Relaxed structures from a DFT study of the etch step (*N)2(*NH)SiF + HF(g) + H2O(g) → (*N)2SiF2···*NH2 + H2O(g) (HF adding across the Si-N back bond (to *NH), with H2O as the proton's relay; biaxially strained by +4%) on β-Si3N4(0001) with 6.0 NH2 and 6.0 NH per nm²

They can include metastable forms, forms that only their symmetry keeps from distorting, and reference structures, such as a clean host or a free molecule. Many lattices were held, and may come from another functional. Learned potentials proposed many of the starting structures, and made any amorphous part.

A slab (2 F, 46 H, 68 N, 1 O and 45 Si atoms), relaxed in r2SCAN+rVV10 with the first 60 atoms held:
162
Lattice="13.6845 0 0 -6.8422 11.8511 0 0 0 25" pbc="T T F"
H 11.343 1.016 6
H 7.133 1.415 6
H 2.05 1.52 6
H 4.501 4.966 6
H 0.291 5.365 6
H 8.892 5.47 6
H -2.341 8.916 6
H 7.133 9.316 6
H 2.05 9.421 6
H 4.728 1.94 6.36
H -0.684 2.836 6.36
H 9.639 3.125 6.359
H -2.114 5.891 6.36
H 6.159 6.786 6.36
H 2.797 7.075 6.359
H 4.728 9.841 6.36
H -0.684 10.736 6.36
H -4.045 11.026 6.359
N 9.123 0 7.197
Si 10.906 0.221 7.197
Si 8.04 1.434 7.197
Si 1.581 2.296 7.197
N -0.212 2.488 7.197
N 4.794 2.523 7.197
N 9.102 2.89 7.197
N 2.281 3.95 7.197
Si 4.064 4.171 7.197
Si 1.198 5.384 7.197
Si 8.423 6.246 7.197
N 6.631 6.438 7.197
N -2.049 6.474 7.197
N 2.26 6.84 7.197
N -4.561 7.901 7.197
Si -2.779 8.122 7.197
Si 8.04 9.334 7.197
Si 1.581 10.196 7.197
N -0.211 10.389 7.197
N 4.794 10.424 7.197
N -4.582 10.79 7.197
N 4.561 0 8.649
N 11.424 1.061 8.649
N 2.049 1.427 8.649
N 7.054 1.462 8.649
Si 5.262 1.655 8.649
Si -1.198 2.517 8.649
Si 9.621 3.729 8.649
N -2.281 3.95 8.649
N 4.582 5.011 8.649
N 0.212 5.413 8.649
N 8.891 5.378 8.649
Si -1.581 5.605 8.649
Si 5.645 6.467 8.649
Si 2.779 7.68 8.649
N 4.561 7.901 8.649
N -2.26 8.961 8.649
N 2.049 9.328 8.649
N 7.054 9.363 8.649
Si 5.262 9.555 8.649
Si -1.198 10.418 8.649
Si -4.064 11.63 8.649
N 9.129 0.002 10.111
Si 10.906 0.184 10.083
Si 8.067 1.444 10.078
Si 1.57 2.326 10.055
N -0.223 2.495 10.1
N 4.796 2.514 10.081
N 9.112 2.898 10.079
N 2.282 3.954 10.069
Si 4.063 4.146 10.076
Si 1.227 5.398 10.068
Si 8.397 6.263 10.078
N 6.619 6.436 10.079
N -2.047 6.464 10.074
N 2.263 6.851 10.079
N 9.122 7.897 10.103
Si -2.785 8.094 10.078
Si 8.063 9.336 10.078
Si 1.556 10.212 10.08
N -0.222 10.389 10.078
N 4.802 10.414 10.081
N -4.58 10.792 10.073
N 11.445 1.04 11.543
N 2.057 1.428 11.474
N 7.055 1.468 11.509
Si 5.284 1.626 11.527
Si -1.278 2.506 11.504
Si 9.615 3.769 11.529
N 4.584 5.007 11.511
N 0.209 5.397 11.491
N 8.88 5.377 11.512
Si -1.555 5.595 11.524
Si 5.611 6.454 11.532
Si 2.781 7.714 11.533
N -2.264 8.956 11.509
N 2.039 9.328 11.511
N 7.053 9.349 11.506
Si 5.29 9.52 11.528
Si -1.237 10.402 11.528
Si -4.054 11.644 11.52
N -2.281 3.949 11.635
N 4.556 7.896 11.629
N -2.284 11.849 11.624
N -2.135 6.521 12.847
N -4.621 10.714 12.84
Si 8.068 1.398 12.931
Si 1.71 2.363 12.866
N 4.706 2.572 12.852
N 9.104 2.792 12.854
N 2.278 3.957 12.927
Si 4.017 4.169 12.937
Si 1.219 5.364 12.922
Si 8.426 6.292 12.94
N 6.7 6.469 12.866
N 2.238 6.76 12.866
Si -2.83 8.115 12.94
Si 8.065 9.303 12.938
Si 1.581 10.231 12.938
N -0.14 10.431 12.856
N 4.724 10.46 12.861
Si 10.848 0.177 12.967
N -0.127 2.546 12.956
N 9.115 7.9 13.063
N 2.266 11.845 13.057
H -0.259 3.478 13.461
H 9.815 2.782 13.585
H -2.518 5.918 13.577
H 2.955 6.695 13.592
H 6.364 7.093 13.601
H 4.356 9.852 13.594
H -0.481 11.055 13.588
H -0.418 1.914 13.714
H 4.517 2.012 13.68
H -4.063 10.852 13.679
F 2.115 1.486 14.12
N 7.073 1.354 14.338
N 0.235 5.089 14.281
N 8.996 5.443 14.328
N -2.369 9 14.337
N 7.07 9.239 14.341
N 2.15 9.399 14.33
N 11.247 1.021 14.409
H 8.664 4.493 14.44
N 4.289 4.995 14.405
H 1.865 8.434 14.449
H 6.473 2.149 14.515
H -1.38 9.178 14.462
H 6.439 10.019 14.482
H -0.451 5.78 14.553
H 5.225 5.194 14.729
H 12.157 1.053 14.866
H 10.531 0.98 15.121
H 0.776 4.658 15.083
H 7.508 1.042 15.196
H 3.66 4.693 15.154
H 8.951 5.942 15.207
H -2.802 8.734 15.211
H 7.552 9.027 15.205
H 2.138 9.894 15.21
O -0.025 2.03 15.819
H 0.784 2.674 15.884
F 1.765 3.758 15.924
H -0.637 2.408 16.458

A slab (2 F, 46 H, 68 N, 1 O and 45 Si atoms), relaxed in r2SCAN+rVV10 with the first 60 atoms held:
162
Lattice="13.6845 0 0 -6.8422 11.8511 0 0 0 25" pbc="T T F"
H 11.343 1.016 6
H 7.133 1.415 6
H 2.05 1.52 6
H 4.501 4.966 6
H 0.291 5.365 6
H 8.892 5.47 6
H -2.341 8.916 6
H 7.133 9.316 6
H 2.05 9.421 6
H 4.728 1.94 6.36
H -0.684 2.836 6.36
H 9.639 3.125 6.359
H -2.114 5.891 6.36
H 6.159 6.786 6.36
H 2.797 7.075 6.359
H 4.728 9.841 6.36
H -0.684 10.736 6.36
H -4.045 11.026 6.359
N 9.123 0 7.197
Si 10.906 0.221 7.197
Si 8.04 1.434 7.197
Si 1.581 2.296 7.197
N -0.212 2.488 7.197
N 4.794 2.523 7.197
N 9.102 2.89 7.197
N 2.281 3.95 7.197
Si 4.064 4.171 7.197
Si 1.198 5.384 7.197
Si 8.423 6.246 7.197
N 6.631 6.438 7.197
N -2.049 6.474 7.197
N 2.26 6.84 7.197
N -4.561 7.901 7.197
Si -2.779 8.122 7.197
Si 8.04 9.334 7.197
Si 1.581 10.196 7.197
N -0.211 10.389 7.197
N 4.794 10.424 7.197
N -4.582 10.79 7.197
N 4.561 0 8.649
N 11.424 1.061 8.649
N 2.049 1.427 8.649
N 7.054 1.462 8.649
Si 5.262 1.655 8.649
Si -1.198 2.517 8.649
Si 9.621 3.729 8.649
N -2.281 3.95 8.649
N 4.582 5.011 8.649
N 0.212 5.413 8.649
N 8.891 5.378 8.649
Si -1.581 5.605 8.649
Si 5.645 6.467 8.649
Si 2.779 7.68 8.649
N 4.561 7.901 8.649
N -2.26 8.961 8.649
N 2.049 9.328 8.649
N 7.054 9.363 8.649
Si 5.262 9.555 8.649
Si -1.198 10.418 8.649
Si -4.064 11.63 8.649
Si 10.898 0.178 10.071
Si 8.07 1.434 10.071
Si 1.565 2.302 10.116
N -0.227 2.497 10.081
N 4.803 2.515 10.078
N 9.111 2.891 10.076
N 2.285 3.944 10.098
Si 4.06 4.142 10.071
Si 1.232 5.383 10.069
Si 8.401 6.271 10.071
N 6.625 6.442 10.071
N -2.035 6.467 10.078
N 2.26 6.847 10.076
N -4.557 7.904 10.104
Si -2.779 8.097 10.079
Si 8.071 9.353 10.075
Si 1.551 10.207 10.078
N -0.226 10.389 10.08
N 4.802 10.412 10.077
N -4.583 10.813 10.089
N 2.283 11.842 10.101
N 11.422 1.038 11.517
N 7.071 1.449 11.504
Si 5.3 1.634 11.523
Si -1.288 2.501 11.46
Si 9.619 3.769 11.514
N 4.588 5.019 11.49
N 0.225 5.378 11.506
N 8.884 5.375 11.502
Si -1.543 5.586 11.521
Si 5.615 6.457 11.516
Si 2.784 7.707 11.525
N -2.254 8.955 11.513
N 2.037 9.322 11.511
N 7.054 9.345 11.501
Si 5.291 9.514 11.517
Si -1.242 10.418 11.53
N 4.552 0.01 11.637
N 1.993 1.439 11.575
N 11.397 3.953 11.613
N 4.559 7.894 11.621
Si -4.085 11.686 11.56
N 9.106 2.796 12.845
N 6.708 6.477 12.85
Si 10.867 0.166 12.947
Si 8.081 1.394 12.924
N -0.209 2.509 12.894
N 4.825 2.619 12.853
Si 4.058 4.171 12.915
Si 1.264 5.326 12.92
Si 8.429 6.279 12.925
N -2.121 6.51 12.855
N 2.263 6.74 12.861
Si -2.817 8.105 12.933
Si 8.067 9.262 12.923
Si 1.587 10.236 12.932
N -0.135 10.445 12.859
N 4.723 10.441 12.854
N -4.619 10.675 12.865
N 2.327 3.936 13.028
N 9.133 7.876 13.061
N 2.286 11.848 13.058
Si 1.705 2.308 13.171
H -0.371 3.405 13.397
H -0.67 1.856 13.559
H 4.511 2.022 13.613
H 9.714 2.925 13.648
H -2.529 5.901 13.565
H 3.008 6.671 13.559
H 6.404 7.158 13.55
H 4.296 9.832 13.556
H -3.929 10.687 13.617
H -0.457 11.103 13.57
F 2.766 1.268 13.906
N 7.104 1.352 14.343
N 4.462 5.089 14.317
N 0.209 5.182 14.269
N 8.97 5.428 14.332
N -2.368 9.006 14.327
N 7.045 9.136 14.306
N 2.161 9.394 14.319
N 11.493 0.92 14.366
H 5.437 5.335 14.44
H -0.465 5.917 14.436
H 1.877 8.428 14.422
H -1.389 9.247 14.423
H 6.332 9.846 14.422
H 6.452 2.113 14.484
H 8.544 4.521 14.485
H 12.26 0.445 14.849
F 1.13 2.5 14.804
H -5.885 11.422 14.776
H 10.87 1.343 15.038
H 0.563 4.758 15.114
H 7.55 1.077 15.206
H 4.042 4.785 15.185
H 8.942 5.969 15.187
H -2.774 8.739 15.212
H 7.509 8.975 15.191
H 2.138 9.884 15.203
H 0.773 0.905 15.483
O -6.411 11.845 15.471

A slab (2 F, 46 H, 68 N, 1 O and 45 Si atoms), relaxed in r2SCAN+rVV10 with the first 60 atoms held:
162
Lattice="13.6845 0 0 -6.8422 11.8511 0 0 0 25" pbc="T T F"
H 11.343 1.016 6
H 7.133 1.415 6
H 2.05 1.52 6
H 4.501 4.966 6
H 0.291 5.365 6
H 8.892 5.47 6
H -2.341 8.916 6
H 7.133 9.316 6
H 2.05 9.421 6
H 4.728 1.94 6.36
H -0.684 2.836 6.36
H 9.639 3.125 6.359
H -2.114 5.891 6.36
H 6.159 6.786 6.36
H 2.797 7.075 6.359
H 4.728 9.841 6.36
H -0.684 10.736 6.36
H -4.045 11.026 6.359
N 9.123 0 7.197
Si 10.906 0.221 7.197
Si 8.04 1.434 7.197
Si 1.581 2.296 7.197
N -0.212 2.488 7.197
N 4.794 2.523 7.197
N 9.102 2.89 7.197
N 2.281 3.95 7.197
Si 4.064 4.171 7.197
Si 1.198 5.384 7.197
Si 8.423 6.246 7.197
N 6.631 6.438 7.197
N -2.049 6.474 7.197
N 2.26 6.84 7.197
N -4.561 7.901 7.197
Si -2.779 8.122 7.197
Si 8.04 9.334 7.197
Si 1.581 10.196 7.197
N -0.211 10.389 7.197
N 4.794 10.424 7.197
N -4.582 10.79 7.197
N 4.561 0 8.649
N 11.424 1.061 8.649
N 2.049 1.427 8.649
N 7.054 1.462 8.649
Si 5.262 1.655 8.649
Si -1.198 2.517 8.649
Si 9.621 3.729 8.649
N -2.281 3.95 8.649
N 4.582 5.011 8.649
N 0.212 5.413 8.649
N 8.891 5.378 8.649
Si -1.581 5.605 8.649
Si 5.645 6.467 8.649
Si 2.779 7.68 8.649
N 4.561 7.901 8.649
N -2.26 8.961 8.649
N 2.049 9.328 8.649
N 7.054 9.363 8.649
Si 5.262 9.555 8.649
Si -1.198 10.418 8.649
Si -4.064 11.63 8.649
N 9.124 0.001 10.106
Si 10.904 0.192 10.08
Si 8.068 1.445 10.078
Si 1.559 2.32 10.064
N -0.22 2.488 10.078
N 4.798 2.514 10.08
N 9.108 2.9 10.079
N 2.279 3.954 10.102
Si 4.06 4.142 10.074
Si 1.223 5.4 10.076
Si 8.402 6.262 10.078
N 6.621 6.436 10.078
N -2.043 6.465 10.077
N 2.265 6.85 10.078
N -4.562 7.901 10.109
Si -2.781 8.094 10.079
Si 8.065 9.344 10.078
Si 1.556 10.215 10.077
N -0.224 10.389 10.078
N 4.8 10.414 10.077
N -4.581 10.802 10.079
N 11.438 1.05 11.513
N 2.056 1.441 11.5
N 7.06 1.468 11.513
Si 5.291 1.626 11.525
Si -1.231 2.503 11.526
Si 9.632 3.76 11.53
N 4.582 5.003 11.51
N 0.215 5.424 11.51
N 8.886 5.377 11.512
Si -1.558 5.585 11.528
Si 5.608 6.455 11.52
Si 2.783 7.717 11.525
N -2.259 8.956 11.513
N 2.038 9.327 11.509
N 7.054 9.365 11.512
Si 5.283 9.531 11.526
Si -1.231 10.405 11.53
Si -4.056 11.662 11.527
N 4.56 0 11.63
N -2.275 3.949 11.63
N 4.56 7.897 11.629
Si 10.869 0.208 12.946
Si 8.084 1.398 12.934
Si 1.586 2.38 12.871
N -0.124 2.545 12.866
N 4.707 2.567 12.854
N 9.117 2.792 12.861
Si 4.021 4.161 12.931
Si 1.227 5.366 12.932
Si 8.44 6.291 12.934
N -2.137 6.52 12.856
N 6.71 6.472 12.851
N 2.265 6.751 12.859
Si -2.824 8.117 12.942
Si 8.078 9.311 12.932
Si 1.591 10.242 12.934
N -0.133 10.437 12.86
N 4.697 10.449 12.866
N -4.604 10.717 12.853
N 2.282 3.96 13.056
N 9.117 7.905 13.075
N 2.285 11.845 13.06
H -0.425 3.248 13.547
H 4.195 9.843 13.523
H 4.451 1.978 13.642
H 9.861 2.708 13.56
H -2.553 5.911 13.564
H 2.995 6.703 13.572
H 6.328 7.027 13.611
H -3.955 10.76 13.638
H -0.453 11.096 13.573
F 2.049 1.568 14.195
N 11.327 1.138 14.313
N 7.076 1.339 14.335
H 12.303 1.419 14.297
N 4.474 5.047 14.339
N 0.214 5.274 14.32
N 8.995 5.448 14.326
N -2.373 9.02 14.331
N 2.171 9.4 14.319
H 6.197 9.769 14.293
H 8.749 4.47 14.419
H -0.48 6.002 14.436
H 1.87 8.442 14.447
H -1.394 9.251 14.445
N 7.133 9.382 14.385
H 6.454 2.126 14.47
H 5.466 5.203 14.468
H 7.149 8.601 15.025
H 11.148 0.707 15.217
H 7.554 1.119 15.2
H 4.043 4.752 15.206
H 0.649 5.03 15.199
H 8.99 5.926 15.216
H -2.806 8.779 15.212
H 2.202 9.903 15.196
H -6.089 10.802 15.394
H 1.098 0.463 15.454
O -6.072 11.587 16.002
H 6.177 11.611 16.486
F 5.243 11.51 16.763

A slab (2 F, 46 H, 68 N, 1 O and 45 Si atoms), relaxed in r2SCAN+rVV10 with the first 60 atoms held:
162
Lattice="13.6845 0 0 -6.8422 11.8511 0 0 0 25" pbc="T T F"
H 11.343 1.016 6
H 7.133 1.415 6
H 2.05 1.52 6
H 4.501 4.966 6
H 0.291 5.365 6
H 8.892 5.47 6
H -2.341 8.916 6
H 7.133 9.316 6
H 2.05 9.421 6
H 4.728 1.94 6.36
H -0.684 2.836 6.36
H 9.639 3.125 6.359
H -2.114 5.891 6.36
H 6.159 6.786 6.36
H 2.797 7.075 6.359
H 4.728 9.841 6.36
H -0.684 10.736 6.36
H -4.045 11.026 6.359
N 9.123 0 7.197
Si 10.906 0.221 7.197
Si 8.04 1.434 7.197
Si 1.581 2.296 7.197
N -0.212 2.488 7.197
N 4.794 2.523 7.197
N 9.102 2.89 7.197
N 2.281 3.95 7.197
Si 4.064 4.171 7.197
Si 1.198 5.384 7.197
Si 8.423 6.246 7.197
N 6.631 6.438 7.197
N -2.049 6.474 7.197
N 2.26 6.84 7.197
N -4.561 7.901 7.197
Si -2.779 8.122 7.197
Si 8.04 9.334 7.197
Si 1.581 10.196 7.197
N -0.211 10.389 7.197
N 4.794 10.424 7.197
N -4.582 10.79 7.197
N 4.561 0 8.649
N 11.424 1.061 8.649
N 2.049 1.427 8.649
N 7.054 1.462 8.649
Si 5.262 1.655 8.649
Si -1.198 2.517 8.649
Si 9.621 3.729 8.649
N -2.281 3.95 8.649
N 4.582 5.011 8.649
N 0.212 5.413 8.649
N 8.891 5.378 8.649
Si -1.581 5.605 8.649
Si 5.645 6.467 8.649
Si 2.779 7.68 8.649
N 4.561 7.901 8.649
N -2.26 8.961 8.649
N 2.049 9.328 8.649
N 7.054 9.363 8.649
Si 5.262 9.555 8.649
Si -1.198 10.418 8.649
Si -4.064 11.63 8.649
N 9.124 0.001 10.107
Si 10.904 0.192 10.08
Si 8.068 1.445 10.078
Si 1.559 2.32 10.064
N -0.22 2.488 10.079
N 4.798 2.514 10.08
N 9.109 2.9 10.079
N 2.279 3.954 10.103
Si 4.06 4.142 10.074
Si 1.223 5.401 10.076
Si 8.402 6.262 10.078
N 6.621 6.436 10.078
N -2.043 6.465 10.077
N 2.265 6.85 10.078
N -4.562 7.901 10.109
Si -2.781 8.094 10.079
Si 8.065 9.345 10.077
Si 1.556 10.215 10.077
N -0.224 10.389 10.079
N 4.799 10.414 10.077
N -4.581 10.802 10.079
N 11.438 1.049 11.514
N 2.056 1.441 11.499
N 7.059 1.468 11.513
Si 5.291 1.625 11.524
Si -1.231 2.503 11.527
Si 9.632 3.76 11.53
N 4.582 5.003 11.51
N 0.215 5.425 11.511
N 8.887 5.378 11.513
Si -1.558 5.585 11.528
Si 5.608 6.455 11.52
Si 2.783 7.717 11.525
N -2.259 8.956 11.513
N 2.038 9.327 11.509
N 7.054 9.366 11.512
Si 5.283 9.53 11.525
Si -1.232 10.405 11.53
Si -4.056 11.663 11.526
N 4.56 0 11.629
N -2.275 3.949 11.63
N 4.56 7.897 11.628
Si 10.869 0.207 12.946
Si 8.083 1.398 12.933
Si 1.586 2.38 12.872
N -0.124 2.544 12.867
N 4.706 2.566 12.854
N 9.118 2.792 12.862
Si 4.021 4.16 12.93
Si 1.227 5.366 12.933
Si 8.44 6.292 12.935
N -2.139 6.52 12.856
N 6.71 6.474 12.85
N 2.265 6.751 12.859
Si -2.824 8.118 12.942
Si 8.078 9.313 12.932
Si 1.59 10.242 12.934
N -0.133 10.438 12.86
N 4.695 10.447 12.866
N -4.602 10.717 12.853
N 2.282 3.961 13.056
N 9.116 7.906 13.077
N 2.285 11.846 13.061
H -0.426 3.245 13.549
H 4.19 9.84 13.52
H 4.446 1.976 13.64
H 9.864 2.704 13.558
H -2.556 5.912 13.563
H 2.995 6.704 13.572
H 6.327 7.029 13.611
H -3.953 10.758 13.637
H -0.454 11.095 13.573
F 2.049 1.566 14.194
N 11.331 1.133 14.315
N 7.074 1.34 14.334
H 12.307 1.413 14.299
N 4.476 5.047 14.337
N 0.214 5.276 14.32
N 8.993 5.446 14.325
N -2.371 9.021 14.33
N 2.17 9.4 14.319
H 6.194 9.776 14.281
H 8.75 4.466 14.408
H -0.484 6.002 14.431
H 1.87 8.442 14.446
H -1.391 9.247 14.444
N 7.13 9.388 14.383
H 6.448 2.126 14.464
H 5.47 5.202 14.461
H 7.137 8.602 15.018
H 11.148 0.711 15.222
H 7.553 1.126 15.2
H 4.049 4.752 15.206
H 0.648 5.039 15.201
H 8.976 5.918 15.218
H -2.808 8.789 15.211
H 2.197 9.902 15.196
H -6.101 10.796 15.406
H 1.107 0.453 15.467
O -6.067 11.58 16.016
H 6.196 11.654 16.535
F 5.267 11.603 16.837

A slab (2 F, 46 H, 68 N, 1 O and 45 Si atoms), relaxed in r2SCAN+rVV10 with the first 60 atoms held:
162
Lattice="13.6845 0 0 -6.8422 11.8511 0 0 0 25" pbc="T T F"
H 11.343 1.016 6
H 7.133 1.415 6
H 2.05 1.52 6
H 4.501 4.966 6
H 0.291 5.365 6
H 8.892 5.47 6
H -2.341 8.916 6
H 7.133 9.316 6
H 2.05 9.421 6
H 4.728 1.94 6.36
H -0.684 2.836 6.36
H 9.639 3.125 6.359
H -2.114 5.891 6.36
H 6.159 6.786 6.36
H 2.797 7.075 6.359
H 4.728 9.841 6.36
H -0.684 10.736 6.36
H -4.045 11.026 6.359
N 9.123 0 7.197
Si 10.906 0.221 7.197
Si 8.04 1.434 7.197
Si 1.581 2.296 7.197
N -0.212 2.488 7.197
N 4.794 2.523 7.197
N 9.102 2.89 7.197
N 2.281 3.95 7.197
Si 4.064 4.171 7.197
Si 1.198 5.384 7.197
Si 8.423 6.246 7.197
N 6.631 6.438 7.197
N -2.049 6.474 7.197
N 2.26 6.84 7.197
N -4.561 7.901 7.197
Si -2.779 8.122 7.197
Si 8.04 9.334 7.197
Si 1.581 10.196 7.197
N -0.211 10.389 7.197
N 4.794 10.424 7.197
N -4.582 10.79 7.197
N 4.561 0 8.649
N 11.424 1.061 8.649
N 2.049 1.427 8.649
N 7.054 1.462 8.649
Si 5.262 1.655 8.649
Si -1.198 2.517 8.649
Si 9.621 3.729 8.649
N -2.281 3.95 8.649
N 4.582 5.011 8.649
N 0.212 5.413 8.649
N 8.891 5.378 8.649
Si -1.581 5.605 8.649
Si 5.645 6.467 8.649
Si 2.779 7.68 8.649
N 4.561 7.901 8.649
N -2.26 8.961 8.649
N 2.049 9.328 8.649
N 7.054 9.363 8.649
Si 5.262 9.555 8.649
Si -1.198 10.418 8.649
Si -4.064 11.63 8.649
N 9.125 0 10.11
Si 10.905 0.19 10.078
Si 8.068 1.445 10.077
Si 1.559 2.32 10.062
N -0.221 2.486 10.081
N 4.797 2.515 10.08
N 9.109 2.899 10.078
N 2.279 3.954 10.103
Si 4.061 4.145 10.078
Si 1.222 5.401 10.078
Si 8.399 6.262 10.078
N 6.619 6.435 10.078
N -2.043 6.465 10.077
N 2.264 6.851 10.077
N -4.561 7.9 10.109
Si -2.782 8.093 10.078
Si 8.065 9.344 10.078
Si 1.557 10.213 10.078
N -0.222 10.389 10.078
N 4.8 10.415 10.077
N -4.58 10.801 10.078
N 11.434 1.051 11.515
N 2.054 1.437 11.498
N 7.059 1.469 11.512
Si 5.288 1.63 11.525
Si -1.233 2.504 11.529
Si 9.63 3.764 11.526
N 4.585 5.003 11.512
N 0.213 5.422 11.513
N 8.884 5.376 11.511
Si -1.558 5.584 11.527
Si 5.611 6.455 11.529
Si 2.788 7.715 11.526
N -2.255 8.956 11.512
N 2.039 9.327 11.512
N 7.056 9.366 11.51
Si 5.287 9.53 11.526
Si -1.232 10.408 11.527
Si -4.056 11.658 11.527
N 4.561 0.002 11.629
N -2.277 3.948 11.63
N 4.561 7.9 11.625
Si 10.862 0.203 12.936
Si 8.079 1.403 12.93
Si 1.582 2.384 12.859
N -0.129 2.54 12.873
N 4.712 2.574 12.853
N 9.115 2.794 12.857
Si 4.023 4.17 12.945
Si 1.224 5.369 12.939
Si 8.433 6.294 12.933
N -2.144 6.514 12.856
N 6.709 6.492 12.859
N 2.271 6.749 12.859
Si -2.826 8.113 12.935
Si 8.071 9.309 12.934
Si 1.59 10.239 12.934
N -0.134 10.447 12.859
N 4.703 10.46 12.858
N -4.591 10.706 12.851
N 2.279 3.957 13.056
N -4.564 7.905 13.071
N 2.279 11.849 13.074
H 9.86 2.721 13.554
H -0.42 3.251 13.552
H -2.582 5.906 13.552
H 3.012 6.683 13.56
H 6.395 7.166 13.56
H 4.275 9.85 13.557
H -3.928 10.732 13.624
H -0.454 11.112 13.564
H 4.482 1.989 13.652
F 2.041 1.546 14.186
N 11.313 1.121 14.324
N 7.07 1.36 14.336
N 4.45 5.049 14.343
N 0.215 5.285 14.328
N 9.002 5.441 14.32
N -2.357 9.014 14.33
N 7.052 9.239 14.324
N 2.153 9.389 14.323
H 12.292 1.368 14.407
H 8.73 4.467 14.387
H -0.512 5.99 14.378
H 1.878 8.416 14.401
H -1.37 9.238 14.392
H 6.364 9.98 14.4
H 6.47 2.167 14.466
H 5.408 5.332 14.491
H 10.943 0.809 15.212
H 7.553 1.145 15.198
H 3.906 4.963 15.192
H 0.713 5.216 15.21
H 8.896 5.909 15.21
H -2.697 8.656 15.214
H 7.521 9.095 15.208
H 2.071 9.862 15.212
H 1.813 2.091 15.795
H 2.109 3.94 16.643
F 2.349 4.881 16.574
O 1.697 2.479 16.684
H 2.228 1.941 17.279

A slab (2 F, 46 H, 68 N, 1 O and 45 Si atoms), relaxed in r2SCAN+rVV10 with the first 60 atoms held:
162
Lattice="13.6845 0 0 -6.8422 11.8511 0 0 0 25" pbc="T T F"
H 11.343 1.016 6
H 7.133 1.415 6
H 2.05 1.52 6
H 4.501 4.966 6
H 0.291 5.365 6
H 8.892 5.47 6
H -2.341 8.916 6
H 7.133 9.316 6
H 2.05 9.421 6
H 4.728 1.94 6.36
H -0.684 2.836 6.36
H 9.639 3.125 6.359
H -2.114 5.891 6.36
H 6.159 6.786 6.36
H 2.797 7.075 6.359
H 4.728 9.841 6.36
H -0.684 10.736 6.36
H -4.045 11.026 6.359
N 9.123 0 7.197
Si 10.906 0.221 7.197
Si 8.04 1.434 7.197
Si 1.581 2.296 7.197
N -0.212 2.488 7.197
N 4.794 2.523 7.197
N 9.102 2.89 7.197
N 2.281 3.95 7.197
Si 4.064 4.171 7.197
Si 1.198 5.384 7.197
Si 8.423 6.246 7.197
N 6.631 6.438 7.197
N -2.049 6.474 7.197
N 2.26 6.84 7.197
N -4.561 7.901 7.197
Si -2.779 8.122 7.197
Si 8.04 9.334 7.197
Si 1.581 10.196 7.197
N -0.211 10.389 7.197
N 4.794 10.424 7.197
N -4.582 10.79 7.197
N 4.561 0 8.649
N 11.424 1.061 8.649
N 2.049 1.427 8.649
N 7.054 1.462 8.649
Si 5.262 1.655 8.649
Si -1.198 2.517 8.649
Si 9.621 3.729 8.649
N -2.281 3.95 8.649
N 4.582 5.011 8.649
N 0.212 5.413 8.649
N 8.891 5.378 8.649
Si -1.581 5.605 8.649
Si 5.645 6.467 8.649
Si 2.779 7.68 8.649
N 4.561 7.901 8.649
N -2.26 8.961 8.649
N 2.049 9.328 8.649
N 7.054 9.363 8.649
Si 5.262 9.555 8.649
Si -1.198 10.418 8.649
Si -4.064 11.63 8.649
N 9.124 0 10.109
Si 10.903 0.189 10.077
Si 8.067 1.445 10.078
Si 1.561 2.321 10.062
N -0.22 2.488 10.079
N 4.797 2.514 10.08
N 9.108 2.899 10.077
N 2.279 3.955 10.102
Si 4.063 4.145 10.078
Si 1.223 5.4 10.077
Si 8.399 6.263 10.077
N 6.621 6.435 10.077
N -2.042 6.465 10.077
N 2.263 6.852 10.079
N -4.56 7.901 10.107
Si -2.781 8.095 10.079
Si 8.065 9.344 10.078
Si 1.556 10.214 10.078
N -0.223 10.389 10.078
N 4.801 10.415 10.077
N -4.579 10.801 10.078
N 11.431 1.051 11.512
N 2.057 1.44 11.497
N 7.058 1.47 11.513
Si 5.287 1.629 11.527
Si -1.236 2.501 11.521
Si 9.626 3.763 11.525
N 4.587 5.004 11.511
N 0.211 5.422 11.519
N 8.886 5.377 11.51
Si -1.564 5.583 11.525
Si 5.614 6.456 11.528
Si 2.793 7.72 11.524
N -2.251 8.953 11.513
N 2.04 9.328 11.512
N 7.058 9.365 11.509
Si 5.291 9.532 11.526
Si -1.23 10.407 11.529
Si -4.055 11.659 11.528
N 4.561 0.001 11.629
N -2.278 3.947 11.631
N 4.565 7.902 11.624
Si 10.863 0.204 12.936
Si 8.077 1.404 12.933
Si 1.59 2.382 12.863
N -0.126 2.536 12.86
N 4.707 2.571 12.855
N 9.113 2.796 12.858
Si 4.028 4.17 12.945
Si 1.242 5.375 12.927
Si 8.432 6.296 12.932
N -2.146 6.506 12.863
N 6.71 6.491 12.859
N 2.287 6.752 12.861
Si -2.824 8.114 12.939
Si 8.073 9.31 12.936
Si 1.593 10.242 12.935
N -0.131 10.446 12.859
N 4.709 10.464 12.856
N -4.596 10.711 12.851
N 2.28 3.962 13.046
N 9.123 0.002 13.072
N -4.561 7.904 13.069
H -2.629 5.899 13.531
H 3.045 6.664 13.543
H 9.856 2.727 13.556
H -0.474 3.178 13.571
H 6.394 7.16 13.564
H 4.289 9.856 13.562
H -3.963 10.771 13.646
H -0.453 11.108 13.567
H 4.474 1.99 13.655
F 2.026 1.568 14.197
N 11.316 1.121 14.325
N 7.069 1.355 14.335
N 4.444 5.061 14.339
N 9.01 5.443 14.316
H -0.562 5.973 14.259
N -2.355 9.011 14.331
N 7.058 9.235 14.326
N 2.164 9.395 14.322
H 12.303 1.315 14.444
H 8.728 4.472 14.391
N 0.259 5.376 14.371
H 1.913 8.417 14.398
H -1.371 9.239 14.41
H 6.376 9.981 14.414
H 6.457 2.15 14.472
H 5.408 5.322 14.49
H 10.907 0.835 15.205
H 7.54 1.126 15.201
H 3.924 4.921 15.199
H 0.8 5.733 15.159
H 8.917 5.915 15.206
H -2.728 8.697 15.217
H 7.525 9.075 15.209
H 2.089 9.864 15.214
H 0.346 3.818 15.443
H 1.158 2.505 15.649
O 0.725 3.222 16.136
H 1.818 4.19 16.521
F 2.459 4.926 16.624
